Relaxed crystal structures

KF·4H2O (P21/c), relaxed in r2SCAN+rVV10:
{"group": "P2_1/c", "cell": {"a": 6.69, "b": 13.091, "c": 6.545, "beta": 90.5}, "sites": [["K", "4e", 0.1644, 0.1307, 0.5002], ["O", "4e", 0.0458, 0.1745, 0.108], ["O", "4e", 0.2143, 0.5691, 0.8885], ["O", "4e", 0.3016, 0.062, 0.8725], ["O", "4e", 0.4631, 0.6856, 0.1373], ["H", "4e", 0.0907, 0.6614, 0.4375], ["H", "4e", 0.1299, 0.1304, 0.0231], ["H", "4e", 0.2524, 0.5887, 0.7508], ["H", "4e", 0.3079, 0.6063, 0.9774], ["H", "4e", 0.304, 0.5097, 0.4141], ["H", "4e", 0.4334, 0.088, 0.9122], ["H", "4e", 0.4088, 0.7469, 0.6048], ["H", "4e", 0.4182, 0.6693, 0.2753], ["F", "4e", 0.337, 0.6314, 0.5098]]}

K6H4O (R-3c), relaxed in r2SCAN+rVV10:
{"group": "R-3c", "cell": {"a": 11.32, "c": 13.773}, "sites": [["K", "36f", 0.1902, 0.0309, 0.1074], ["O", "6b", 0, 0, 0], ["H", "6a", 0, 0, 0.25], ["H", "18e", 0.3705, 0, 0.25]]}

K28H26O (R3m), relaxed in r2SCAN+rVV10:
{"group": "R3m", "cell": {"a": 12.018, "c": 29.517}, "sites": [["K", "3a", 0, 0, 0.089], ["K", "3a", 0, 0, 0.1874], ["K", "3a", 0, 0, 0.4998], ["K", "3a", 0, 0, 0.835], ["K", "18c", 0.336, -0.0005, 0.1683], ["K", "9b", 0.1237, 0.8763, 0.0441], ["K", "9b", 0.4456, 0.5544, 0.0563], ["K", "9b", 0.7774, 0.2226, 0.0562], ["K", "9b", 0.8974, 0.1026, 0.9501], ["K", "9b", 0.557, 0.443, 0.9447], ["K", "9b", 0.2204, 0.7796, 0.9451], ["O", "3a", 0, 0, 0.0066], ["H", "3a", 0, 0, 0.3325], ["H", "3a", 0, 0, 0.6683], ["H", "18c", 0.3405, 0.0001, 0.9995], ["H", "9b", 0.885, 0.115, 0.1154], ["H", "9b", 0.2218, 0.7782, 0.1101], ["H", "9b", 0.5557, 0.4443, 0.1117], ["H", "9b", 0.112, 0.888, 0.8902], ["H", "9b", 0.4454, 0.5546, 0.8918], ["H", "9b", 0.7768, 0.2232, 0.8887]]}

K33OF31 (R3m), relaxed in r2SCAN+rVV10:
{"group": "R3m", "cell": {"a": 15.086, "c": 18.53}, "sites": [["K", "3a", 0, 0, 0.1335], ["K", "3a", 0, 0, 0.2834], ["K", "3a", 0, 0, 0.7518], ["K", "9b", 0.9037, 0.0963, 0.0683], ["K", "9b", 0.0805, 0.9195, 0.9196], ["K", "9b", 0.1655, 0.8345, 0.0841], ["K", "9b", 0.8323, 0.1677, 0.9145], ["K", "9b", 0.0858, 0.9142, 0.4209], ["K", "9b", 0.2494, 0.7506, 0.2508], ["K", "18c", 0.2514, 0.2502, 0.2505], ["K", "18c", 0.4196, 0.0842, 0.0844], ["O", "3a", 0, 0, 0.0052], ["F", "3a", 0, 0, 0.4991], ["F", "9b", 0.0875, 0.9125, 0.1733], ["F", "9b", 0.8327, 0.1673, 0.166], ["F", "9b", 0.1663, 0.8337, 0.3344], ["F", "9b", 0.9155, 0.0845, 0.8326], ["F", "9b", 0.9147, 0.0853, 0.3395], ["F", "9b", 0.75, 0.25, 0], ["F", "18c", 0.258, 0.0003, 0.9982], ["F", "18c", 0.333, 0.4162, 0.1672]]}

K28H26O (Cm), relaxed in r2SCAN+rVV10:
{"group": "Cm", "cell": {"a": 17.781, "b": 11.258, "c": 12.562, "beta": 98.08}, "sites": [["O", "2a", 0.0033, 0, 0.0027], ["H", "2a", 0.4241, 0, 0.2833], ["H", "2a", 0.643, 0, 0.4273], ["H", "2a", 0.8566, 0, 0.5693], ["H", "2a", 0.0713, 0, 0.7069], ["H", "2a", 0.2853, 0, 0.863], ["H", "2a", 0.5053, 0, -0.0001], ["H", "2a", 0.7137, 0, 0.1442], ["H", "2a", 0.9242, 0, 0.2886], ["H", "2a", 0.1454, 0, 0.4233], ["H", "2a", 0.3591, 0, 0.5758], ["H", "2a", 0.5726, 0, 0.7124], ["H", "2a", 0.7838, 0, 0.8568], ["K", "2a", 0.1275, 0, 0.9182], ["K", "2a", 0.3708, 0, 0.0627], ["K", "2a", 0.5701, 0, 0.2138], ["K", "2a", 0.7855, 0, 0.3578], ["K", "2a", -0.0001, 0, 0.5], ["K", "2a", 0.2152, 0, 0.6471], ["K", "2a", 0.4313, 0, 0.7874], ["K", "2a", 0.6424, 0, 0.9264], ["K", "2a", 0.8679, 0, 0.0633], ["K", "2a", 0.0559, 0, 0.204], ["K", "2a", 0.2912, 0, 0.3747], ["K", "2a", 0.5018, 0, 0.5011], ["K", "2a", 0.716, 0, 0.6439], ["K", "2a", 0.9331, 0, 0.802], ["K", "4b", 0.0016, 0.231, -0.0004], ["K", "4b", 0.2133, 0.269, 0.1406], ["K", "4b", 0.4282, 0.2507, 0.2846], ["K", "4b", 0.6425, 0.2515, 0.4288], ["K", "4b", 0.8585, 0.2464, 0.5745], ["K", "4b", 0.0714, 0.2503, 0.7147], ["K", "4b", 0.2868, 0.2498, 0.8576], ["H", "4b", 0.1465, 0.2486, 0.93], ["H", "4b", 0.3529, 0.2412, 0.0749], ["H", "4b", 0.5743, 0.2498, 0.2165], ["H", "4b", 0.7844, 0.256, 0.353], ["H", "4b", -0.0006, 0.2512, 0.4984], ["H", "4b", 0.2145, 0.2487, 0.6421], ["H", "4b", 0.4287, 0.2468, 0.7844]]}
